Relaxed point defects in Ag2Ga2TeS3 (C2)

Each is one defect in a periodic cell, named by the atoms that it adds and removes. Nearby atoms may have rearranged, and its site needn't be the most stable one. Unless it was free, the lattice is the bulk crystal's, which may come from another functional.

Ga in place of one Te atom (Ag12Ga13S18Te5, charge +2, atomic moments summing to 0.6 μB), loosely relaxed in r2SCAN+rVV10:
48
Lattice="-3.252 8.636 -5.3301 -3.252 -8.636 -5.3301 -12.0416 0 0.0525" pbc="T T T"
Ag -8.607 -0.584 -10.097
S -16.391 -1.113 -9.122
S -10.116 1.636 -8.998
Ga -6.106 -2.497 -8.656
Ga -12.021 0.281 -8.571
Ga -6.144 3.063 -8.622
S -7.895 -1.322 -7.887
S -13.806 1.526 -7.85
S -7.89 4.409 -7.896
S -13.867 -4.276 -7.776
Ga -9.714 -2.683 -7.386
Ga -15.713 0.306 -7.417
Ga -9.734 3.201 -7.3
S -5.414 -4.043 -7.034
S -11.464 -1.273 -6.967
S -5.428 1.675 -6.95
S -11.499 4.569 -6.843
Ag -7.146 0.169 -5.886
Ag -7.172 5.835 -5.902
Ag -6.931 -5.696 -5.836
Ag -13.214 -2.652 -5.809
Ag -13.205 2.968 -5.757
Te -9.178 -4.103 -5.289
Te -3.394 -1.158 -5.349
Te -9.354 1.693 -5.251
Te -3.363 4.563 -5.317
Te -9.326 7.445 -5.272
Ga -4.429 -6.75 -5.083
Ag -11.295 -0.233 -4.722
Ag -11.262 -5.807 -4.574
Ag -5.379 -2.997 -4.621
Ag -5.381 2.707 -4.635
Ag -11.408 5.677 -4.504
S -13.137 -4.225 -3.827
S -7.06 -1.191 -3.725
S -12.992 1.477 -3.659
S -7.035 4.49 -3.736
Ga -2.908 0.291 -3.274
Ga -8.795 -2.604 -3.216
Ga -8.801 3.13 -3.197
Ga -12.599 3.417 -2.7
S -10.704 -1.464 -2.648
S -4.641 1.541 -2.519
Ga -12.517 -2.776 -2.148
Ga -6.518 0.275 -2.031
S -2.193 -1.28 -1.726
S -8.291 1.66 -1.495
Ag -9.874 -0.135 -0.707

Ga in place of one Te atom (Ag12Ga13S18Te5, charge -2, atomic moments summing to 0.6 μB), relaxed in r2SCAN+rVV10:
48
Lattice="-3.252 8.636 -5.3301 -3.252 -8.636 -5.3301 -12.0416 0 0.0525" pbc="T T T"
Ag -8.591 -0.275 -10.142
S -16.534 -0.97 -9.226
S -10.501 1.736 -8.833
Ga -6.185 2.966 -8.711
Ga -6.042 -2.547 -8.591
Ga -12.113 0.249 -8.359
S -7.953 -1.339 -7.974
S -13.999 1.461 -7.924
S -7.934 4.393 -7.885
Ga -15.894 0.284 -7.408
Ga -9.705 -2.643 -7.267
Ga -9.795 3.219 -7.262
S -5.384 -4.151 -7.118
S -11.542 -1.332 -6.764
S -5.496 1.731 -6.828
S -11.5 4.662 -6.72
Ag -13.329 3.026 -6.038
Ag -6.234 -6.45 -5.901
Ag -13.404 -2.947 -5.939
Ag -7.168 -0.019 -5.937
Ag -7.172 5.825 -5.901
Te -3.489 -1.252 -5.404
Te -3.38 4.656 -5.356
Te -8.918 -4.12 -5.285
Ga -3.783 -6.943 -5.229
Te -9.243 1.721 -5.234
Te -9.251 7.522 -5.219
Ag -5.477 -3.287 -4.758
Ag -11.154 -5.627 -4.631
Ag -11.33 -0.016 -4.602
Ag -5.316 2.813 -4.541
Ag -11.458 6.001 -4.472
S -13.134 1.618 -3.909
S -13.101 -4.226 -3.773
S -7.009 -1.21 -3.664
S -7.022 4.567 -3.668
Ga -2.821 0.247 -3.393
Ga -8.778 -2.603 -3.167
Ga -8.791 3.207 -3.177
S -10.688 4.345 -2.707
S -10.639 -1.408 -2.598
S -4.567 1.505 -2.532
Ga -12.498 -2.704 -2.194
Ga -6.472 0.305 -2.019
Ga -12.322 2.781 -2.006
S -2.218 -1.321 -1.811
S -8.232 1.71 -1.503
Ag -10.492 0.619 -0.873

Ga in place of one Ag atom (Ag11Ga13S18Te6, charge +2), loosely relaxed in r2SCAN+rVV10:
48
Lattice="-3.252 8.636 -5.3301 -3.252 -8.636 -5.3301 -12.0416 0 0.0525" pbc="T T T"
Ag -8.541 -0.008 -9.887
S -10.37 1.603 -9.137
S -16.327 -1.236 -8.997
Ga -12.16 0.244 -8.604
Ga -5.955 -2.656 -8.473
Ga -6.105 3.095 -8.544
S -13.975 1.487 -7.908
S -7.903 4.341 -7.941
S -7.841 -1.361 -7.797
Ga -9.775 3.115 -7.54
Ga -9.814 -2.636 -7.385
Ga -15.713 0.133 -7.278
S -11.443 4.568 -6.979
S -11.551 -1.245 -6.934
S -5.397 -4.146 -6.837
S -5.604 1.463 -6.773
Ag -7.199 -5.748 -6.021
Ga -7.383 0.107 -6.016
Ag -7.218 5.871 -6.011
Ag -13.138 -3.092 -5.9
Ag -13.188 2.938 -5.95
Te -9.359 -4.148 -5.355
Te -9.338 1.659 -5.358
Te -9.396 7.432 -5.384
Te -3.241 4.603 -5.254
Te -15.227 -7 -5.249
Te -15.178 -1.28 -5.217
Ag -11.454 -5.891 -4.654
Ag -5.288 2.872 -4.675
Ag -5.287 -2.896 -4.615
Ag -11.426 -0.141 -4.65
Ag -11.426 5.653 -4.643
S -7.071 -1.126 -3.993
S -7.023 4.571 -3.804
S -13.034 1.651 -3.719
S -13.095 -4.195 -3.567
Ga -8.864 -2.646 -3.342
Ga -2.715 0.239 -3.221
Ga -8.726 3.159 -3.23
S -4.573 1.475 -2.694
S -10.614 4.315 -2.665
S -10.636 -1.409 -2.624
Ga -6.423 0.285 -2.153
Ga -12.492 -2.624 -1.979
Ga -12.449 3.082 -2.02
S -8.192 1.63 -1.635
S -2.156 -1.191 -1.504
Ag -9.873 -0.054 -0.625

Ga in place of one Ag atom (Ag11Ga13S18Te6, charge +1, atomic moments summing to 0.7 μB), loosely relaxed in r2SCAN+rVV10:
48
Lattice="-3.252 8.636 -5.3301 -3.252 -8.636 -5.3301 -12.0416 0 0.0525" pbc="T T T"
Ag -8.559 -0.014 -9.942
S -10.338 1.625 -9.107
S -16.349 -1.234 -9.02
Ga -12.097 0.253 -8.554
Ga -6.058 3.201 -8.636
Ga -6.029 -2.64 -8.548
S -13.934 1.492 -7.952
S -7.885 -1.378 -7.893
Ga -9.719 3.093 -7.464
Ga -9.782 -2.641 -7.362
Ga -15.75 0.242 -7.367
S -5.439 -4.139 -6.914
S -11.505 -1.223 -6.88
S -5.476 1.694 -6.946
S -11.475 4.439 -6.861
Ag -7.209 -5.765 -6.025
Ag -13.244 -2.917 -6.023
Ga -7.05 -0.012 -5.952
Ag -7.214 5.763 -5.984
Ag -13.23 2.819 -5.902
Te -9.175 1.609 -5.359
Te -15.278 -6.954 -5.282
Te -9.305 -4.112 -5.302
Te -3.276 -1.209 -5.333
Te -3.254 4.576 -5.316
Te -9.32 7.425 -5.293
Ag -5.377 -2.903 -4.678
Ag -5.301 2.844 -4.665
Ag -11.41 -5.807 -4.642
Ag -11.29 -0.069 -4.624
Ag -11.404 5.702 -4.643
S -13.092 -4.065 -3.729
S -7.132 -1.28 -3.715
S -13.051 1.588 -3.707
S -7.035 4.531 -3.741
Ga -8.865 -2.721 -3.177
Ga -2.781 0.223 -3.234
Ga -8.743 3.101 -3.216
S -4.655 -4.261 -2.66
S -4.642 1.444 -2.673
S -10.629 4.289 -2.686
S -10.651 -1.429 -2.597
Ga -6.475 0.225 -2.058
Ga -12.485 3.091 -2.061
Ga -12.519 -2.624 -2.031
S -8.218 1.619 -1.561
S -2.209 -1.227 -1.542
Ag -9.947 -0.036 -0.607
